Relaxed structures: Imma MgB7(011) on F-43m InAs(110)

2 cells of MgB7(011) on 3 of InAs(110), with [100] along [001]; the film is strained by +2.2% and −2.1% in the plane and +0.2% along its normal. The learned potential PET-MAD placed the film on the substrate, for up to three pairs of terminations. DFT then relaxed up to 6 Å on each side of the interface, with the rest of the substrate held and the rest of the film rigid, and the same atoms of each slab alone.

The interface (33 As, 168 B, 33 In and 24 Mg atoms), relaxed in r2SCAN+rVV10:
258
Lattice="0 6.0877 0 -12.914 0 0 0 0 56" pbc="T T F"
As -10.756 1.722 7.298
As -6.452 1.722 7.298
As -2.147 1.722 7.298
In -12.911 0.433 8.03
In -8.607 0.433 8.03
In -4.302 0.433 8.03
In -10.752 3.034 9.61
In -6.447 3.034 9.61
In -2.143 3.034 9.61
As -12.905 4.554 9.732
As -8.6 4.554 9.732
As -4.296 4.554 9.732
As -10.758 1.553 11.825
As -6.453 1.553 11.825
As -2.148 1.553 11.825
In -12.911 0.021 11.884
In -8.606 0.021 11.884
In -4.301 0.021 11.884
In -10.762 3.044 14.001
In -6.457 3.044 14.001
In -2.152 3.044 14.001
As -8.609 4.566 14.001
As -4.305 4.566 14.001
As 0 4.566 14.001
In -8.609 0 16.154
In -4.305 0 16.154
In 0 0 16.154
As -10.762 1.522 16.154
As -6.457 1.522 16.154
As -2.152 1.522 16.154
In -10.762 3.044 18.306
In -6.457 3.044 18.306
In -2.152 3.044 18.306
As -8.609 4.566 18.306
As -4.305 4.566 18.306
As 0 4.566 18.306
In -8.609 0 20.458
In -4.305 0 20.458
In 0 0 20.458
As -10.762 1.522 20.458
As -6.457 1.522 20.458
As -2.152 1.522 20.458
In -10.762 3.044 22.611
In -6.457 3.044 22.611
In -2.152 3.044 22.611
As -8.609 4.566 22.611
As -4.305 4.566 22.611
As 0 4.566 22.611
In -4.327 0.045 24.727
In -8.568 0.068 24.688
As -2.101 1.472 24.748
As -10.75 1.541 24.759
As -6.438 1.584 24.815
In -12.848 6.053 24.78
In -2.082 3.154 26.748
As -4.401 4.434 26.735
As -8.543 4.604 26.775
In -10.656 3.077 26.898
As -12.824 4.629 27.004
In -6.592 2.909 27.13
In -3.409 5.494 28.815
As -10.585 1.522 29.014
As -2.358 1.757 29.03
In -0.063 0.234 29.089
In -8.696 5.742 29.13
As -6.627 1.684 29.474
B -9.898 2.204 30.944
B -3.32 1.057 31
B -1.491 1.557 31.04
B -8.042 4.58 31.018
B -3.302 5.203 31.006
B -8.075 1.625 31.054
B -6.955 3.15 31.127
B -9.78 4.098 31.095
B -1.546 4.736 31.07
Mg -12.039 3.201 31.233
Mg -5.633 5.835 31.151
B -0.525 0.043 31.316
B -8.598 3.094 31.808
B -1.368 3.146 31.824
B -7.865 0.087 31.887
B -2.164 0.106 31.885
B -4.103 2.225 32.041
B -10.585 1.051 32.105
B -4.091 4.058 32.069
B -10.578 5.3 32.092
B -5.618 3.135 32.259
B -12.085 0.094 32.352
B -9.309 0.116 32.917
B -2.836 3.141 32.883
B -11.685 1.582 33.349
B -5.222 1.656 33.285
B -5.221 4.617 33.31
B -11.677 4.711 33.346
B -6.043 0.1 33.371
Mg -7.575 1.637 33.443
B -12.496 3.146 33.411
Mg -1.132 1.625 33.463
Mg -7.603 4.669 33.472
Mg -1.123 4.675 33.46
B -9.149 3.139 33.626
B -2.676 0.105 33.666
B -9.974 1.585 33.737
B -3.513 1.657 33.703
B -3.508 4.626 33.718
B -9.972 4.705 33.72
B -5.909 3.143 34.108
B -12.369 0.102 34.161
B -9.588 0.102 34.738
B -3.129 3.143 34.719
B -11.095 1.036 34.994
B -4.641 2.204 34.955
B -4.641 4.076 34.965
B -11.089 5.247 34.987
B -6.614 0.099 35.054
B -0.968 0.102 35.061
B -7.404 3.143 35.055
B -0.164 3.144 35.066
B -8.267 0.095 35.81
B -1.81 3.139 35.81
B -7.219 1.594 35.925
B -0.774 1.647 35.928
B -0.762 4.638 35.925
B -7.231 4.691 35.928
Mg -3.054 0.085 35.998
Mg -9.511 3.129 35.998
B -5.481 1.044 36.069
B -11.939 2.196 36.076
B -11.938 4.088 36.069
B -5.482 5.24 36.076
Mg -10.557 0.085 37.419
B -8.129 1.051 37.351
B -1.669 2.201 37.355
Mg -4.1 3.129 37.419
B -1.672 4.095 37.351
B -8.126 5.245 37.355
B -12.849 1.65 37.502
B -6.378 1.595 37.497
B -12.835 4.639 37.497
B -6.392 4.693 37.502
B -5.343 0.107 37.614
B -11.8 3.151 37.614
B -12.635 0.089 38.365
B -7 0.104 38.374
B -6.178 3.133 38.365
B -0.543 3.148 38.374
B -2.502 1.046 38.464
B -8.959 2.209 38.464
B -8.959 4.09 38.464
B -2.502 5.253 38.464
B -4.013 0.105 38.701
B -10.47 3.149 38.701
B -1.243 0.105 39.308
B -7.7 3.149 39.308
B -10.941 0.102 39.729
B -3.624 1.591 39.709
B -10.095 1.655 39.703
B -4.484 3.145 39.729
B -10.081 4.635 39.709
B -3.638 4.699 39.703
Mg -12.46 1.624 39.911
Mg -6.007 1.623 39.913
Mg -12.464 4.667 39.913
Mg -6.003 4.668 39.911
B -7.527 0.098 40.095
B -1.915 1.588 40.126
B -8.388 1.651 40.121
B -1.07 3.142 40.095
B -8.372 4.632 40.126
B -1.931 4.695 40.121
B -4.311 0.1 40.519
B -10.768 3.144 40.519
B -1.542 0.093 41.127
B -7.999 3.137 41.127
B -3.054 1.034 41.366
B -9.509 2.197 41.363
B -9.511 4.078 41.366
B -3.053 5.241 41.363
B -11.47 0.097 41.454
B -5.832 0.111 41.462
B -5.013 3.141 41.454
B -12.289 3.155 41.462
B -0.214 0.095 42.212
B -6.671 3.139 42.212
B -12.08 1.594 42.327
B -5.635 1.647 42.33
B -5.623 4.638 42.327
B -12.092 4.691 42.33
Mg -7.915 0.085 42.4
Mg -1.458 3.129 42.4
B -10.342 1.044 42.471
B -3.886 2.196 42.477
B -3.885 4.088 42.471
B -10.343 5.24 42.477
Mg -2.504 0.085 43.821
B -0.076 1.051 43.753
B -6.53 2.201 43.757
Mg -8.961 3.129 43.821
B -6.533 4.095 43.753
B -0.073 5.245 43.757
B -11.239 1.595 43.899
B -4.796 1.65 43.903
B -4.782 4.639 43.899
B -11.253 4.693 43.903
B -10.204 0.107 44.016
B -3.747 3.151 44.016
B -11.854 0.104 44.764
B -4.551 0.102 44.788
B -7.377 1.035 44.848
B -0.92 2.217 44.847
B -11.008 3.146 44.788
B -5.397 3.148 44.764
B -0.92 4.079 44.848
B -7.377 5.261 44.847
B -8.898 0.103 45.123
B -2.441 3.147 45.123
B -6.102 0.103 45.682
B -12.559 3.147 45.682
B -2.904 0.102 46.048
B -9.361 3.146 46.048
B -8.507 1.59 46.115
B -2.05 1.659 46.113
B -2.05 4.634 46.115
B -8.507 4.703 46.113
B -12.476 0.103 46.405
Mg -10.899 1.612 46.378
Mg -4.442 1.64 46.377
B -6.019 3.147 46.405
Mg -10.899 4.684 46.377
Mg -4.442 4.656 46.378
B -6.798 1.579 46.499
B -0.343 1.672 46.496
B -0.341 4.622 46.499
B -6.8 4.716 46.496
B -9.161 0.102 46.96
B -2.704 3.146 46.96
B -6.381 0.103 47.526
B -12.838 3.147 47.526
B -3.379 0.1 47.826
B -7.893 1.025 47.777
B -1.438 2.224 47.777
B -9.836 3.144 47.826
B -1.436 4.069 47.777
B -7.895 5.268 47.777
B -10.61 0.103 48.09
B -4.153 3.146 48.09
B -4.962 0.103 48.452
B -11.419 3.146 48.452
Mg -0.01 0.119 48.639
Mg -6.467 3.163 48.639
B -2.219 0.966 48.74
B -3.965 1.518 48.682
B -10.429 1.731 48.681
B -8.673 2.28 48.738
B -8.676 4.009 48.74
B -10.422 4.561 48.682
B -3.972 4.774 48.681
B -2.216 5.324 48.738

The strained slab of Imma MgB7(011) alone (168 B and 24 Mg atoms), relaxed in r2SCAN+rVV10:
192
Lattice="0 6.0877 0 -12.914 0 0 0 0 30.72" pbc="T T F"
B -3.459 0.954 6.472
B -1.647 1.484 6.494
B -8.146 1.785 6.479
B -9.896 2.299 6.452
B -9.916 3.997 6.472
B -8.104 4.527 6.494
B -1.689 4.829 6.479
B -3.439 5.343 6.452
Mg -5.628 0.038 6.58
Mg -12.085 3.082 6.58
B -0.653 0.118 6.827
B -7.11 3.162 6.827
B -8.044 0.112 6.949
B -1.587 3.156 6.949
B -2.299 0.116 7.439
B -8.755 3.16 7.439
B -10.629 1.042 7.461
B -4.173 2.224 7.457
B -4.172 4.086 7.461
B -10.63 5.268 7.457
B -12.135 0.108 7.763
B -5.678 3.152 7.763
B -9.352 0.113 8.26
B -2.895 3.157 8.26
B -11.678 1.576 8.771
Mg -7.558 1.621 8.813
Mg -1.106 1.647 8.832
B -5.222 1.685 8.766
B -5.221 4.62 8.771
B -11.679 4.729 8.766
Mg -7.563 4.691 8.832
Mg -1.101 4.665 8.813
B -5.944 0.109 8.914
B -12.401 3.152 8.914
B -9.958 1.6 9.143
B -3.501 1.663 9.136
B -3.501 4.644 9.143
B -9.958 4.707 9.136
B -2.647 0.109 9.217
B -9.104 3.153 9.217
B -12.37 0.109 9.6
B -5.914 3.153 9.6
B -9.575 0.108 10.143
B -3.118 3.152 10.143
B -11.094 1.039 10.418
B -4.636 2.221 10.414
B -4.637 4.083 10.418
B -11.093 5.265 10.414
B -6.639 0.108 10.514
B -1.002 0.108 10.478
B -7.459 3.152 10.478
B -0.182 3.152 10.514
B -8.273 0.106 11.255
B -1.816 3.15 11.255
Mg -3.061 0.095 11.443
B -7.226 1.605 11.37
B -0.781 1.658 11.373
Mg -9.518 3.139 11.443
B -0.769 4.649 11.37
B -7.238 4.701 11.373
B -5.487 1.054 11.514
B -11.946 2.206 11.521
B -11.944 4.098 11.514
B -5.489 5.25 11.521
B -8.136 1.061 12.796
B -1.676 2.212 12.8
B -1.679 4.105 12.796
B -8.133 5.256 12.8
Mg -10.564 0.095 12.864
B -6.384 1.605 12.942
B -12.856 1.66 12.946
Mg -4.107 3.139 12.864
B -12.841 4.649 12.942
B -6.399 4.704 12.946
B -5.349 0.117 13.059
B -11.806 3.161 13.059
B -12.641 0.099 13.81
B -7.006 0.115 13.818
B -6.184 3.143 13.81
B -0.549 3.159 13.818
B -2.509 1.057 13.909
B -8.965 2.22 13.909
B -8.966 4.1 13.909
B -2.508 5.263 13.909
B -4.019 0.116 14.146
B -10.476 3.16 14.146
B -1.249 0.116 14.752
B -7.706 3.16 14.752
B -10.101 1.666 15.147
B -3.644 4.71 15.147
B -10.948 0.112 15.173
B -3.63 1.601 15.154
B -4.491 3.156 15.173
B -10.087 4.645 15.154
Mg -12.466 1.634 15.356
Mg -6.013 1.633 15.357
Mg -12.47 4.677 15.357
Mg -6.009 4.678 15.356
B -7.533 0.109 15.54
B -1.076 3.153 15.54
B -1.921 1.598 15.571
B -8.394 1.661 15.566
B -8.379 4.642 15.571
B -1.937 4.705 15.566
B -4.317 0.11 15.964
B -10.774 3.154 15.964
B -1.548 0.103 16.571
B -8.005 3.147 16.571
B -3.06 1.045 16.81
B -9.516 2.208 16.808
B -9.517 4.089 16.81
B -3.059 5.251 16.808
B -11.477 0.107 16.899
B -5.838 0.122 16.907
B -12.295 3.165 16.907
B -5.02 3.151 16.899
B -0.22 0.106 17.657
B -6.677 3.15 17.657
Mg -7.922 0.095 17.845
B -12.087 1.605 17.772
B -5.642 1.658 17.775
Mg -1.465 3.139 17.845
B -5.63 4.649 17.772
B -12.099 4.701 17.775
B -10.348 1.054 17.916
B -3.893 2.206 17.922
B -3.891 4.098 17.916
B -10.35 5.25 17.922
B -0.083 1.061 19.198
B -6.537 2.212 19.202
B -6.54 4.105 19.198
B -0.08 5.256 19.202
Mg -2.511 0.095 19.265
B -11.245 1.605 19.343
B -4.803 1.66 19.348
Mg -8.968 3.139 19.265
B -4.788 4.649 19.343
B -11.259 4.704 19.348
B -10.21 0.117 19.46
B -3.753 3.161 19.46
B -11.86 0.115 20.209
B -4.557 0.112 20.233
B -11.014 3.156 20.233
B -5.403 3.159 20.209
B -7.383 1.045 20.293
B -0.927 2.227 20.291
B -0.926 4.089 20.293
B -7.384 5.271 20.291
B -8.905 0.114 20.568
B -2.448 3.157 20.568
B -6.108 0.113 21.127
B -12.565 3.157 21.127
B -2.91 0.113 21.493
B -9.367 3.157 21.493
B -8.513 1.601 21.559
B -2.057 1.67 21.558
B -2.056 4.644 21.559
B -8.514 4.714 21.558
B -12.483 0.114 21.85
Mg -10.905 1.622 21.823
Mg -4.448 1.651 21.822
B -6.026 3.158 21.85
Mg -10.905 4.695 21.822
Mg -4.448 4.666 21.823
B -6.804 1.589 21.943
B -0.349 1.682 21.941
B -0.347 4.633 21.943
B -6.806 4.726 21.941
B -9.167 0.112 22.404
B -2.71 3.156 22.404
B -6.387 0.113 22.97
B -12.844 3.157 22.97
B -7.9 1.035 23.222
B -1.444 2.234 23.222
B -1.443 4.079 23.222
B -7.901 5.278 23.222
B -3.385 0.111 23.271
B -9.843 3.154 23.271
B -10.617 0.113 23.534
B -4.16 3.157 23.534
B -4.968 0.113 23.897
B -11.425 3.157 23.897
Mg -0.017 0.13 24.084
B -3.971 1.528 24.126
B -10.436 1.741 24.126
Mg -6.474 3.174 24.084
B -10.428 4.572 24.126
B -3.979 4.785 24.126
B -2.225 0.976 24.185
B -8.679 2.29 24.183
B -8.682 4.02 24.185
B -2.222 5.334 24.183
